Relaxed structures: amorphous SiO2/HfO2 with an oxide layer of 50% Ca and 50% Gd

Each slab has the added oxide between SiO2 below and HfO2 above. Learned potentials melted, quenched and relaxed it. DFT then relaxed only its middle, for up to 12 steps.

A slab (Ca4Gd4Hf24O106Si24), relaxed in r2SCAN:
162
Lattice="10.5 0 0 0 10.5 0 0 0 29" pbc="T T F"
O 8.751 1.072 5.213
O 0.899 1.515 5.329
O 9.747 3.645 5.42
O 7.981 8.925 5.49
O 6.188 0.344 5.69
O 3.649 1.097 5.744
O 9.071 6.394 5.697
Si 9.928 2.061 5.8
Si 7.746 10.481 5.93
O 7.373 4.471 6.069
Si 8.949 4.845 6.202
Si 2.13 1.106 6.328
Si 8.864 7.868 6.372
Si 5.07 1.144 6.543
O 10.311 8.581 6.451
O 5.533 2.681 6.709
O 1.906 10.106 6.904
Si 6.373 3.944 7.219
O 9.815 1.931 7.429
O 8.029 0.079 7.536
O 2.064 2.247 7.461
O 5.334 5.141 7.56
Si 0.784 9.171 7.588
O 9.45 4.824 7.759
O 8.181 7.773 7.857
O 4.922 0.519 8.043
O 1.421 7.861 8.273
Si 9.256 0.728 8.368
O 7.304 3.575 8.513
O 10.433 10.126 8.6
O 3.167 4.187 8.71
Si 4.35 5.271 8.829
Si 2.384 2.801 8.925
O 3.718 6.763 8.908
Si 8.416 4.629 9.043
O 3.177 9.447 9.191
Si 2.655 7.927 9.333
Si 4.118 0.234 9.379
O 7.671 5.974 9.525
Si 8.355 7.489 9.456
O 3.337 1.634 9.662
O 8.922 1.283 9.822
O 1.149 2.862 9.97
O 7.432 8.677 10.117
O 9.715 7.339 10.233
O 5.088 5.144 10.27
O 9.009 3.911 10.392
O 5.227 10.197 10.424
O 2.228 7.849 10.9
Si 8.803 2.384 10.969
Si 6.236 9.128 11.073
O 5.559 7.695 11.534
Si 1.143 2.845 11.605
Si 5.149 6.029 11.623
O 7.386 2.083 11.656
Ca 10.219 6.06 11.982
O 10.076 2.331 12.057
O 1.279 4.323 12.149
O 2.227 1.869 12.312
O 3.644 6.237 12.26
Si 2.628 7.537 12.45
O 6.733 10.008 12.393
O 4.877 1.411 12.472
Si 6.465 1.141 12.646
O 6.1 5.39 12.708
O 1.382 6.951 13.243
Si 3.552 1.868 13.299
O 3.297 8.765 13.31
O 3.823 3.336 13.918
Ca 5.856 7.555 14.033
O 6.891 1.693 14.083
Gd 2.139 4.962 14.141
O 9.937 5.086 14.058
O 3.205 0.678 14.405
Hf 9.89 3.158 14.475
Gd 5.96 4.213 14.759
Si 3.447 9.558 14.783
O 4.012 6.333 14.88
O 9.526 1.186 15.001
O 6.944 6.064 15.139
O 1.165 3.08 15.18
O 4.926 9.221 15.311
Ca 1.086 0.841 15.87
Hf 7.722 1.203 15.907
O 2.329 9.302 15.943
O 8.742 3.551 16.014
Ca 8.884 5.918 16.004
O 6.123 2.492 16.39
Si 3.792 5.966 16.415
O 7.572 9.808 16.36
O 2.39 5.148 16.458
O 4.903 4.851 16.767
Gd 5.737 8.761 17.435
O 3.808 7.162 17.557
O 8.152 1.697 17.831
O 0.093 4.91 17.754
O 7.526 7.203 17.806
O 0.484 10.221 17.755
O 0.428 2.349 17.853
O 3.596 2.589 17.932
Hf 1.868 3.778 17.909
O 0.427 7.617 17.889
Hf 5.555 3.417 18.029
O 7.324 4.428 18.138
Gd 9.007 8.941 18.135
Hf 2.058 8.977 18.111
Hf 9.132 3.56 18.227
O 3.956 10.03 18.196
O 6.835 9.836 18.912
O 2.203 5.154 19.295
Hf 3.65 1.124 19.414
Hf 7.303 6.104 19.436
Hf 0.276 6.299 19.395
Hf 0.378 1.021 19.452
O 5.313 4.985 19.472
Hf 7.559 0.937 19.579
Hf 3.909 6.383 19.563
O 5.626 2.042 19.688
O 9.111 5.098 19.685
O 2.035 10.369 19.68
O 2.196 7.693 19.842
O 9.259 10.382 19.777
O 2.041 2.409 19.911
O 5.571 7.54 19.866
O 9.129 7.567 19.943
O 9.197 2.444 19.966
O 0.363 1.237 21.569
O 3.864 1.232 21.567
O 7.368 1.23 21.567
O 0.371 6.487 21.574
O 3.863 6.48 21.571
O 7.364 6.481 21.569
O 0.366 3.765 21.76
O 3.865 3.758 21.763
O 7.367 3.757 21.763
O 0.367 9.013 21.763
O 3.866 9.007 21.765
O 7.367 9.007 21.764
Hf 2.114 2.646 22.049
Hf 5.615 2.644 22.05
Hf 9.118 2.645 22.052
Hf 2.116 7.894 22.058
Hf 5.616 7.894 22.054
Hf 9.118 7.896 22.053
Hf 0.367 5.231 23.155
Hf 3.865 5.229 23.154
Hf 7.367 5.229 23.152
Hf 0.367 10.483 23.153
Hf 3.867 10.48 23.151
Hf 7.368 10.48 23.152
O 2.115 1.275 23.521
O 5.616 1.273 23.523
O 9.114 1.274 23.527
O 2.116 6.524 23.534
O 5.614 6.522 23.527
O 9.113 6.523 23.524
O 2.114 4.081 23.578
O 5.616 4.081 23.577
O 9.118 4.082 23.58
O 2.116 9.334 23.581
O 5.617 9.332 23.578
O 9.118 9.332 23.58

A slab (Ca4Gd4Hf24O106Si24), relaxed in r2SCAN:
162
Lattice="10.5 0 0 0 10.5 0 0 0 30" pbc="T T F"
O 8.5 3.417 5.397
O 6.526 1.433 5.915
Si 7.221 2.867 6.316
O 3.839 0.305 6.485
O 5.876 3.805 6.529
Si 9.366 3.855 6.786
Si 5.399 0.698 6.881
O 9.153 5.465 6.939
O 0.466 3.497 7.006
O 6.089 9.77 7.149
O 1.533 9.385 7.336
Si 2.679 0.043 7.633
O 3.312 3.668 7.63
O 8.234 2.994 7.669
O 7.688 7.738 7.727
Si 4.943 3.433 7.84
O 1.906 1.447 7.865
Si 1.785 3.06 7.931
O 5.182 1.82 8.072
Si 8.811 6.591 8.06
O 10.291 7.312 8.252
Si 6.584 8.789 8.317
Si 1.046 8.331 8.515
O 5.242 8.067 8.939
O 5.672 4.279 9.02
O 2.461 7.602 8.958
O 3.459 9.999 8.979
O 8.081 5.749 9.257
O 1.367 3.552 9.428
O 7.314 9.8 9.366
Si 3.756 8.474 9.511
O 0.505 9.265 9.729
Si 6.919 4.829 10.007
O 7.743 3.611 10.746
Si 1.83 3.951 10.877
Si 7.45 9.566 10.976
O 3.612 8.549 11.092
O 3.437 4.072 11.187
O 6.225 5.667 11.216
O 6.805 8.132 11.26
Si 0.006 9.099 11.258
O 0.819 5.049 11.406
O 9.002 9.668 11.415
O 10.415 7.494 11.591
O 6.625 0.144 11.818
O 1.805 2.579 11.906
O 4.628 1.716 12.052
O 9.659 2.315 12.228
Si 8.251 3.224 12.246
O 1.049 9.787 12.244
Si 3.57 2.878 12.324
Si 6.322 6.937 12.264
Si 0.736 6.361 12.373
O 2.294 6.733 12.621
Si 3.416 7.915 12.554
Si 6.005 1.183 12.87
O 4.817 7.223 12.876
O 7.055 2.416 12.98
Si 0.539 2.37 13.076
O 8.675 4.531 13.09
O 7.253 6.888 13.519
O 2.908 9.01 13.659
O 0.059 6.062 13.803
O 1.107 1.109 13.855
O 3.546 3.202 13.857
Si 1.372 9.9 13.925
O 0.656 3.742 13.96
O 5.648 0.579 14.323
Si 9.661 4.626 14.413
O 0.065 9.09 14.503
Ca 8.855 7.677 14.579
O 9.164 3.219 15.169
Ca 3.584 1.292 15.313
Gd 2.594 4.634 15.308
O 2.009 10.194 15.534
O 9.186 5.668 15.681
O 8.653 0.674 15.823
O 3.876 6.198 15.918
Ca 3.086 8.257 15.958
Si 9.192 2.142 16.351
Gd 6.637 10.384 16.414
Gd 10.493 10.049 16.608
O 3.117 3.025 16.667
O 1.156 5.073 16.882
O 0.15 1.811 16.993
O 8.374 8.558 17.103
O 5.082 8.687 17.064
O 4.97 1.054 17.194
Hf 10.229 6.21 17.289
O 1.097 7.966 17.27
O 8.164 2.585 17.496
O 5.966 4.1 17.528
Gd 5.081 6.138 17.694
Hf 4.563 2.816 18.04
Ca 1.35 3.29 18.431
O 3.47 4.843 18.72
O 9.736 4.791 18.752
O 6.749 10.261 18.811
Hf 7.603 3.752 18.931
O 7.098 5.745 18.902
Hf 4.748 9.224 18.927
O 2.8 10.03 18.922
O 9.954 7.331 19.005
O 10.049 9.883 18.957
O 3.46 7.554 19.239
Hf 8.252 8.596 19.152
Hf 1.379 8.472 19.258
O 3.396 2.287 19.539
O 6.075 2.554 19.613
O 6.149 7.924 19.624
O 1.015 1.74 20.172
O 8.478 1.9 20.163
Hf 2.975 5.738 20.376
Hf 9.977 0.656 20.542
Hf 2.766 0.806 20.527
Hf 6.722 0.905 20.485
Hf 9.999 5.846 20.485
O 1.304 6.972 20.53
Hf 6.695 6.31 20.76
O 8.445 7.229 20.795
O 4.793 10.398 20.766
O 1.286 4.57 20.85
O 8.191 4.64 20.922
O 1.238 9.777 20.945
O 8.234 9.897 20.909
O 4.855 5.354 20.998
O 3.034 2.833 22.516
O 6.53 2.837 22.519
O 10.036 2.841 22.515
O 3.035 8.085 22.507
O 6.535 8.089 22.512
O 10.035 8.091 22.515
O 3.036 0.112 22.71
O 6.537 0.116 22.704
O 10.036 0.117 22.702
O 3.034 5.359 22.703
O 6.536 5.364 22.706
O 10.034 5.368 22.713
Hf 1.282 4.249 22.998
Hf 4.785 4.244 22.997
Hf 8.286 4.251 23
Hf 1.285 9.499 22.994
Hf 4.787 9.498 22.994
Hf 8.286 9.5 22.994
Hf 3.036 1.582 24.1
Hf 6.536 1.582 24.1
Hf 10.037 1.584 24.096
Hf 3.036 6.832 24.091
Hf 6.536 6.835 24.095
Hf 10.036 6.838 24.1
O 1.284 0.434 24.523
O 4.788 0.435 24.521
O 8.287 0.434 24.522
O 1.281 2.876 24.472
O 4.781 2.877 24.476
O 8.287 2.876 24.47
O 1.287 5.687 24.524
O 4.785 5.686 24.517
O 8.283 5.688 24.529
O 1.288 8.128 24.466
O 4.784 8.127 24.465
O 8.285 8.129 24.468

A slab (Ca4Gd4Hf24O106Si24), relaxed in r2SCAN:
162
Lattice="10.5 0 0 0 10.5 0 0 0 29" pbc="T T F"
O 1.021 2.878 5.419
O 8.848 3.365 5.399
O 9.662 0.844 5.549
O 8.934 8.699 5.546
O 3.728 3.622 5.584
O 1.872 5.429 5.606
O 8.555 5.945 5.628
O 5.6 1.878 5.887
Si 10.038 2.383 5.939
O 6.349 4.383 5.88
Si 2.183 3.877 6.014
Si 7.954 4.515 6.145
O 3.03 7.819 6.233
Si 5.149 3.364 6.332
Si 9.135 7.288 6.348
Si 8.817 10.15 6.281
O 4.617 9.996 6.401
O 7.244 10.468 6.398
O 0.26 7.228 6.525
Si 1.817 6.752 6.561
Si 5.798 0.552 6.777
Si 4.233 8.568 7.068
O 5.679 7.827 7.263
O 10.024 2.492 7.566
O 2.139 3.711 7.635
O 8.223 7.359 7.706
O 8.171 4.303 7.76
O 9.385 9.998 7.782
O 4.959 3.397 7.96
O 2.187 6.271 8.072
O 3.122 0.937 8.437
O 5.723 0.973 8.359
Si 6.803 7.678 8.432
Si 9.48 3.697 8.508
O 0.044 4.913 8.611
O 3.749 8.803 8.582
O 1.15 9.013 8.579
Si 4.47 1.941 8.75
Si 1.66 4.864 8.667
Si 2.59 9.897 8.979
Si 10.202 9.527 9.063
O 6.128 6.495 9.317
O 7.088 8.919 9.431
O 10.438 0.386 9.993
O 8.807 3.303 9.955
O 2.377 4.462 10.049
O 9.777 8.385 10.142
O 4.622 2.144 10.329
O 2.389 10.244 10.565
Si 5.829 6.188 10.891
Si 6.833 9.039 11.037
Si 1.134 0.678 11.064
O 1.425 2.263 11.133
O 6.676 4.791 11.051
Si 7.722 3.571 11.166
O 5.907 10.322 11.175
Si 1.724 3.837 11.396
Si 5.522 1.374 11.466
O 6.963 2.184 11.546
O 0.381 4.733 11.467
O 4.408 6.019 11.599
O 6.341 7.605 11.598
Si 9.462 8.168 11.734
O 9.024 6.595 11.82
O 8.206 9.265 11.95
Si 9.688 5.237 12.422
O 8.613 4.003 12.475
O 0.76 0.198 12.559
O 4.639 1.31 12.754
O 2.574 4.053 12.752
O 10.474 8.448 12.937
Gd 3.22 6.199 13.377
Si 1.331 9.593 13.738
O 10.296 5.461 13.867
O 2.241 8.232 13.903
Ca 8.992 0.394 13.972
Gd 3.585 2.498 14.117
O 2.348 0.351 14.454
O 10.388 2.292 14.959
O 5.68 2.488 14.953
O 4.35 5.354 15.035
O 0.223 9.826 15.022
Ca 0.222 7.433 15.423
Hf 10.186 4.252 15.532
Gd 6.347 4.572 15.847
O 1.259 5.378 15.845
Hf 1.124 1.039 15.922
O 8.537 5.305 15.855
O 7.734 10.379 15.934
O 2.596 2.469 16.105
Hf 6.473 1.415 16.38
O 7.951 2.76 16.378
Gd 2.999 5.946 17.068
O 1.637 7.771 17.234
O 5.382 3.217 17.428
O 4.913 0.578 17.542
O 10.069 0.711 17.53
O 4.54 7.524 17.502
O 9.51 7.858 17.502
O 2.113 0.591 17.64
O 10.362 3.87 17.669
Ca 3.269 9.246 17.732
Hf 8.65 9.608 17.786
Hf 3.415 2.222 17.977
O 6.447 5.763 17.996
Ca 8.655 5.769 18.055
Hf 8.894 2.487 18.183
O 2.967 4.104 18.266
O 7.485 0.979 18.385
O 6.992 8.963 18.725
Hf 5.628 7.397 19.049
O 7.71 3.764 19.068
Hf 0.695 7.642 19.058
Hf 5.794 4.101 19.22
O 1.935 6.077 19.169
Hf 5.859 0.262 19.335
Hf 0.837 0.506 19.312
Hf 1.145 4.237 19.34
O 1.979 2.242 19.473
O 1.799 9.255 19.486
O 9.748 9.477 19.586
O 4.86 2.162 19.708
O 10.053 5.776 19.746
O 4.657 9.218 19.732
O 9.956 2.148 19.809
O 4.743 5.739 19.824
O 0.646 0.506 21.374
O 5.898 0.508 21.393
O 0.646 4.001 21.378
O 5.896 4.007 21.393
O 0.646 7.506 21.376
O 5.899 7.503 21.392
O 3.37 0.505 21.581
O 8.617 0.502 21.577
O 3.372 4.001 21.583
O 8.617 4.003 21.571
O 3.373 7.506 21.582
O 8.618 7.502 21.568
Hf 4.488 2.252 21.879
Hf 9.735 2.253 21.856
Hf 4.489 5.754 21.876
Hf 9.737 5.752 21.855
Hf 4.487 9.255 21.875
Hf 9.735 9.252 21.855
Hf 1.894 0.502 22.964
Hf 7.153 0.501 22.975
Hf 1.898 4 22.966
Hf 7.154 4.002 22.972
Hf 1.897 7.503 22.963
Hf 7.155 7.5 22.971
O 0.603 2.252 23.331
O 0.604 5.753 23.33
O 0.602 9.258 23.329
O 5.858 9.255 23.347
O 3.046 2.25 23.4
O 5.859 2.256 23.352
O 8.302 2.253 23.389
O 3.044 5.753 23.392
O 5.858 5.754 23.352
O 8.302 5.752 23.387
O 8.301 9.247 23.389
O 3.043 9.253 23.396

A slab (Ca4Gd4Hf24O106Si24), relaxed in r2SCAN:
162
Lattice="10.5 0 0 0 10.5 0 0 0 29" pbc="T T F"
O 0.058 4.29 5.215
O 0.013 8.662 5.207
O 9.067 2.102 5.323
O 8.322 10.027 5.286
O 1.52 6.485 5.458
O 8.272 7.332 5.481
O 2.578 8.879 5.547
O 6.614 1.457 5.604
O 2.605 4.09 5.58
O 8.034 4.657 5.677
Si 9.26 3.594 5.884
Si 1.286 8.006 5.935
Si 9.034 8.709 5.856
Si 8.101 0.973 5.959
Si 1.323 4.971 5.955
O 4.821 10.1 5.97
O 4.25 2.17 6.064
O 4.728 7.453 6.101
O 4.949 4.838 6.402
Si 3.943 8.838 6.397
Si 5.319 1.043 6.46
Si 3.852 3.66 6.492
Si 8.076 6.075 6.484
Si 5.199 6.271 7.107
O 6.773 6.34 7.368
O 9.481 3.463 7.501
O 1.049 8.034 7.548
O 9.126 8.83 7.481
O 8.233 0.871 7.582
O 1.112 4.947 7.583
O 9.29 6.03 7.566
O 3.565 8.89 7.976
O 5.707 0.946 8.05
O 3.523 3.583 8.052
Si 10.117 4.784 8.205
Si 10.39 8.672 8.483
O 4.507 6.543 8.554
Si 7.152 0.854 8.801
O 1.491 1.993 8.829
O 0.352 10.154 8.993
Si 3.974 7.924 9.19
Si 2.792 2.931 9.34
O 7.405 2.367 9.42
O 9.619 4.397 9.702
Si 0.585 1.025 9.777
O 7.325 10.165 9.825
O 10.083 7.876 9.883
O 5.138 8.694 9.948
Si 8.717 3.026 10.147
O 2.742 7.519 10.138
O 9.73 1.77 10.21
O 2.6 4.282 10.244
O 3.519 1.939 10.479
O 7.478 7.579 10.548
Si 6.628 8.892 10.562
O 1.329 0.848 11.231
Ca 7.201 5.664 11.531
Si 9.922 7.96 11.53
O 8.163 3.524 11.556
Si 2.452 7.402 11.724
Si 3.127 4.505 11.784
Si 2.656 1.623 11.875
O 1.041 8.138 11.99
O 6.225 9.396 12.078
O 4.675 4.702 12.18
O 9.417 6.555 12.249
O 2.324 5.869 12.275
O 3.683 8.148 12.437
O 9.288 9.197 12.362
O 2.445 3.174 12.525
Si 5.165 8.498 12.997
O 2.93 0.764 13.177
O 6.096 7.201 13.344
Ca 0.783 10.022 13.496
Gd 8.703 2.701 13.57
O 7.936 5.059 13.737
Si 9.286 5.985 13.835
O 10.441 1.614 14.204
O 0.135 5.148 14.211
Gd 7.823 9.138 14.195
O 5.008 9.485 14.225
Gd 5.521 5.203 14.357
O 7.626 0.877 14.516
Ca 2.137 2.3 14.849
O 9.089 7.236 14.87
O 1.388 7.82 14.872
O 3.746 6.268 15.004
O 4.575 2.974 15.06
Hf 1.817 5.881 15.17
Gd 5.464 0.84 15.386
O 9.751 9.775 15.422
O 8.641 3.151 15.691
Ca 3.725 8.485 15.943
O 3.417 0.248 16.168
Hf 9.398 1.267 16.221
Hf 10.466 8.161 16.341
O 6.29 9.032 16.266
O 2.436 4.225 16.37
O 6.191 4.786 16.47
O 0.806 1.531 16.725
Hf 4.599 3.497 17.002
O 1.135 6.386 17.027
O 6.194 2.198 17.209
Hf 7.83 3.95 17.313
O 1.471 9.091 17.31
O 8.155 0.116 17.463
Hf 2.274 0.758 17.696
O 8.959 8.071 17.796
O 3.523 2.22 18.049
O 8.908 2.369 18.012
Hf 7.113 8.934 17.973
O 8.994 5.298 18.06
Hf 2.07 4.997 18.28
O 4.14 5.081 18.254
O 3.884 7.941 18.251
Hf 7.343 1.45 18.838
O 6.657 7.088 18.97
Hf 2.054 8.302 19.116
O 6.295 10.232 19.294
O 1.565 3.604 19.428
Hf 4.735 6.574 19.393
Hf 8.933 6.702 19.36
O 1.723 10.341 19.399
O 6.783 3.435 19.476
O 0.349 7.185 19.594
O 2.627 6.36 19.859
O 8.033 1.083 20.661
O 3.038 8.892 20.833
O 0.187 1.486 20.906
O 10.392 4.864 21.02
O 8.132 5.844 21.006
O 4.715 5.059 21.123
O 8.304 8.675 21.062
O 5.62 8.433 21.204
Hf 1.223 3.227 21.368
Hf 6.207 3.54 21.389
Hf 1.508 10.382 21.404
O 5.512 1.618 21.544
Hf 6.649 10.279 21.471
Hf 1.115 6.489 21.626
O 0.657 8.458 21.74
O 2.535 1.778 21.895
Hf 6.786 6.962 22.151
Hf 9.206 1.463 22.314
O 7.84 2.958 22.436
O 2.151 4.684 22.375
Hf 8.995 4.771 22.531
Hf 3.994 8.598 22.607
O 6.717 5.034 22.838
O 2.698 7.012 22.833
Hf 9.379 8.742 22.773
O 0.027 0.014 22.924
Hf 4.005 5.271 22.938
Hf 4.121 1.369 22.977
O 10.303 3.152 22.957
O 10.078 6.431 23.017
O 8.029 10.42 22.98
O 2.8 10.161 23.137
O 5.313 10.179 23.097
O 5.083 6.984 23.37
O 4.452 3.319 23.452
O 7.845 7.72 23.544

A slab (Ca4Gd4Hf24O106Si24), relaxed in r2SCAN:
162
Lattice="10.5 0 0 0 10.5 0 0 0 28" pbc="T T F"
O 4.976 3.59 5.36
O 7.311 4.863 5.412
O 5.118 6.359 5.421
O 6.064 8.851 5.473
O 5.819 0.955 5.562
O 8.28 0.032 5.693
O 0.345 1.408 5.739
O 8.697 2.614 5.666
O 3.318 1.573 5.839
Si 5.746 4.946 5.877
Si 4.845 2.131 6.112
O 3.46 8.271 6.076
Si 6.719 10.214 6.097
Si 9.296 1.217 6.242
Si 8.514 4.124 6.224
O 9.864 5.05 6.17
Si 5.002 7.804 6.15
Si 1.825 1.175 6.417
O 1.703 10.051 6.422
O 1.164 7.209 6.628
Si 2.095 8.552 6.902
Si 0.31 5.913 7.201
O 5.679 4.941 7.509
O 5.481 2.404 7.622
O 1.847 2.175 7.705
O 7.958 3.794 7.721
O 6.62 9.999 7.735
O 5.318 7.782 7.75
O 9.252 0.925 7.872
O 1.253 4.799 7.934
Si 6.4 3.652 8.193
O 9.771 6.56 8.227
O 2.117 8.838 8.501
Si 1.799 3.466 8.683
Si 5.643 9.071 8.684
O 8.858 8.914 8.901
O 4.357 10.012 9.002
Si 8.915 0.067 9.226
O 3.257 4.037 9.204
O 7.528 6.581 9.303
Si 8.966 7.379 9.317
Si 2.926 9.629 9.648
O 6.344 3.523 9.828
O 7.644 0.505 10.03
O 1.029 2.83 9.998
O 10.285 0.344 10.08
O 6.04 8.498 10.131
O 2.32 0.494 10.209
O 5.035 6.038 10.189
Si 3.86 4.899 10.428
Si 6.376 6.897 10.368
Si 0.95 1.288 10.62
O 9.508 7.285 10.857
O 3.123 8.558 10.862
O 2.648 5.857 11.012
Si 6.041 3.406 11.464
O 4.44 3.911 11.55
Ca 6.702 10.131 11.743
O 7.035 7.061 11.843
Si 2.917 7.278 11.775
O 5.97 1.895 12.138
O 0.889 1.329 12.234
Si 8.619 7.578 12.215
O 6.9 4.326 12.411
O 8.457 9.069 12.718
O 1.713 7.373 12.889
O 4.09 7.135 12.954
O 9.882 3.361 13.101
Gd 0.602 5.193 13.269
O 9.082 6.469 13.296
Si 0.505 2.25 13.522
Ca 6.199 5.945 13.748
O 5.526 10.395 13.703
Si 5.783 1.489 13.766
O 1.825 3.156 13.883
Si 2.863 7.093 14.163
O 4.414 2.125 14.412
O 2.546 5.546 14.454
O 7.126 1.802 14.608
O 10.404 1.487 14.816
Ca 8.692 10.117 15.013
Ca 3.62 10.365 15.014
Gd 8.624 3.447 15.118
O 10.195 8.379 15.075
Hf 3.413 3.716 15.192
O 2.921 8.275 15.174
O 4.92 4.956 15.257
O 10.36 5.202 15.256
Hf 9.007 6.879 15.355
O 7.509 5.335 15.557
O 7.357 8.039 15.719
O 2.107 3.553 16.748
O 2.247 10.465 16.808
Gd 0.984 8.591 16.926
O 4.64 3.145 17
O 4.842 10.335 16.985
O 7.216 3.18 17.054
O 9.848 3.425 17.087
Hf 5.969 4.926 17.054
O 2.1 6.572 17.074
O 9.929 10.313 17.055
O 7.326 10.45 17.062
Gd 0.758 1.583 17.173
O 9.904 6.735 17.179
O 5.119 6.862 17.201
Hf 6.119 8.678 17.268
Hf 0.786 5.096 17.395
Hf 6.126 1.529 17.52
O 7.561 5.271 18.423
Hf 3.492 6.806 18.571
O 7.559 8.445 18.605
Hf 3.423 10.324 18.572
Hf 8.762 10.319 18.633
Hf 3.391 3.329 18.676
Hf 8.62 3.341 18.669
O 2.454 8.566 18.705
O 2.356 1.619 18.788
Hf 8.761 6.862 18.791
O 2.256 4.981 18.91
O 4.847 4.958 18.948
O 7.526 1.584 18.953
O 4.916 8.667 19.049
O 4.87 1.542 19.085
O 10.006 1.6 19.078
O 10.067 5.048 19.117
O 10.043 8.587 19.124
O 3.699 3.321 20.745
O 8.95 3.317 20.744
O 3.702 6.814 20.74
O 8.949 6.819 20.74
O 3.699 10.33 20.737
O 8.948 10.329 20.736
O 0.975 3.319 20.944
O 6.225 3.316 20.934
O 0.972 6.816 20.937
O 6.223 6.812 20.941
O 0.972 10.32 20.934
O 6.221 10.315 20.937
Hf 5.106 1.566 21.226
Hf 10.356 1.569 21.229
Hf 5.106 5.062 21.231
Hf 10.358 5.066 21.232
Hf 5.112 8.564 21.227
Hf 10.359 8.569 21.224
Hf 2.443 3.317 22.331
Hf 7.69 3.313 22.326
Hf 2.444 6.816 22.323
Hf 7.694 6.813 22.325
Hf 2.443 10.321 22.321
Hf 7.694 10.318 22.323
O 3.732 1.569 22.699
O 8.981 1.565 22.701
O 3.734 5.068 22.703
O 8.982 5.068 22.7
O 1.297 8.569 22.746
O 3.736 8.57 22.693
O 8.986 8.57 22.693
O 1.29 1.566 22.755
O 6.539 1.566 22.752
O 1.294 5.07 22.758
O 6.542 5.061 22.756
O 6.547 8.564 22.752

A slab (Ca4Gd4Hf24O106Si24), relaxed in r2SCAN:
162
Lattice="10.5 0 0 0 10.5 0 0 0 30" pbc="T T F"
O 4.485 0.013 5.322
O 4.401 7.62 5.384
O 4.502 2.638 5.868
Si 3.951 9.093 5.92
O 2.312 8.982 5.962
O 3.802 5.15 6.064
Si 5.057 1.201 6.319
O 6.688 1.162 6.484
O 2.048 3.235 6.696
Si 3.596 3.694 6.712
Si 4.222 6.594 6.665
O 0.42 6.954 7.099
Si 1.615 8.083 7.171
O 10.227 4.294 7.321
O 8.996 0.065 7.371
O 5.656 6.439 7.407
O 4.698 9.013 7.384
O 8.428 6.353 7.597
O 2.917 7.122 7.58
Si 7.608 0.792 7.8
O 4.47 0.941 7.836
Si 0.862 3.185 7.796
Si 9.959 5.845 7.838
O 0.477 1.61 7.979
O 0.916 9.347 7.972
Si 10.395 0.1 8.233
O 4.059 3.789 8.26
Si 6.963 6.134 8.3
Si 5.059 10.08 8.532
O 6.933 4.547 8.59
O 8.03 2.126 8.671
O 6.671 10.283 8.699
O 1.39 3.783 9.223
O 10.391 5.917 9.397
Si 7.308 3.29 9.521
O 6.809 7.008 9.635
O 10.039 0.039 9.823
Si 4.484 3.782 9.824
O 4.35 9.777 9.931
O 5.798 2.845 10.018
Si 0.888 4.943 10.223
O 4.561 5.397 10.168
O 8.746 8.413 10.5
O 8.174 3.5 10.818
O 2.04 5.966 10.795
Si 7.649 7.302 10.994
Si 9.037 9.933 10.95
O 3.626 3.247 11.165
Si 3.62 6.164 11.245
O 7.84 0.365 11.388
O 8.475 5.976 11.372
Si 3.828 9.422 11.437
O 0.127 4.284 11.461
O 3.739 7.742 11.462
O 2.296 9.863 11.726
O 6.759 7.766 12.217
Ca 1.055 7.985 12.153
Si 9.38 5.004 12.267
O 9.915 9.666 12.349
Gd 7.646 2.209 12.485
O 4.739 9.991 12.616
Si 3.916 3.768 12.72
O 3.835 5.401 12.669
Ca 1.822 1.105 13.098
O 10.277 6.146 13.105
O 5.453 3.384 13.243
O 8.717 4.043 13.332
O 9.634 1.53 13.553
O 2.774 3.153 13.67
Si 9.63 10.43 13.797
Gd 6.037 8.815 13.928
O 1.527 7.386 14.366
O 8.231 9.951 14.504
O 0.532 10.13 14.533
Si 0.495 6.175 14.578
O 6.927 1.879 14.726
Si 6.008 3.233 14.851
O 0.965 4.708 15.092
Ca 9.364 3.241 15.327
O 4.029 8.302 15.327
O 2.814 1.19 15.443
O 6.998 4.346 15.413
O 9.766 6.736 15.588
O 4.626 3.157 15.703
Gd 2.073 9.163 15.696
Hf 2.423 3.219 15.81
O 5.614 10.253 15.823
O 6.701 7.662 15.862
Hf 7.486 0.275 16.29
Hf 4.422 1.113 16.776
O 0.801 2.723 16.89
Si 9.973 7.687 16.896
Hf 5.055 7.854 16.903
O 8.777 1.623 16.973
Gd 7.339 5.79 16.984
O 9.42 9.217 17.033
O 4.814 5.886 17.137
O 1.077 7.633 17.242
O 6.275 1.791 17.348
O 9.032 4.264 17.578
O 3.392 2.659 17.674
O 2.18 4.992 17.705
O 2.053 10.255 17.682
O 9.074 6.972 18.039
Ca 0.045 0.683 18.107
O 7.238 10.035 18.245
Hf 4.397 4.257 18.33
Hf 7.777 2.779 18.37
Hf 0.415 4.045 18.388
O 4.595 10.354 18.362
O 6.42 4.288 18.499
O 6.481 7.387 18.56
O 3.692 7.975 18.6
Hf 2.021 6.743 18.838
Hf 8.33 8.543 19.068
Hf 2.788 9.812 19.404
O 9.727 2.627 19.492
O 0.408 5.798 19.618
Hf 6.062 0.117 19.806
O 3.771 5.626 19.801
O 9.497 9.992 19.823
O 6.817 1.976 19.97
O 1.611 3.57 20.025
Hf 5.219 7.119 20.125
O 1.469 8.357 20.063
O 4.435 3.158 20.239
O 1.525 0.738 20.426
O 6.732 8.758 20.586
O 4.158 0.216 20.728
O 9.201 7.639 20.807
Hf 0.353 2.483 21.222
O 3.937 8.019 21.268
Hf 3.042 4.218 21.375
O 6.296 6.338 21.627
Hf 10.397 9.496 21.577
Hf 5.732 2.552 21.721
Hf 0.002 6.133 21.659
O 6.554 0.471 21.817
O 2.009 5.842 21.962
Hf 2.913 0.751 22.197
O 10.103 4.175 22.243
O 10.061 1.007 22.339
Hf 7.775 7.794 22.278
O 2.161 2.679 22.369
O 7.583 2.882 22.534
O 4.795 4.303 22.471
O 1.627 9.806 22.5
O 0.541 7.717 22.748
Hf 2.632 7.874 22.752
O 8.717 9.473 22.895
O 4.629 1.493 23.02
O 8.839 6.216 22.984
Hf 5.669 10.058 23.434
Hf 8.351 1.131 23.455
Hf 5.436 6.016 23.494
O 3.749 9.607 23.452
O 6.234 8.086 23.604
Hf 8.475 4.258 23.669
O 3.682 6.747 23.996
O 6.821 5.017 24.468
O 6.909 0.439 24.624
O 9.073 2.603 24.573
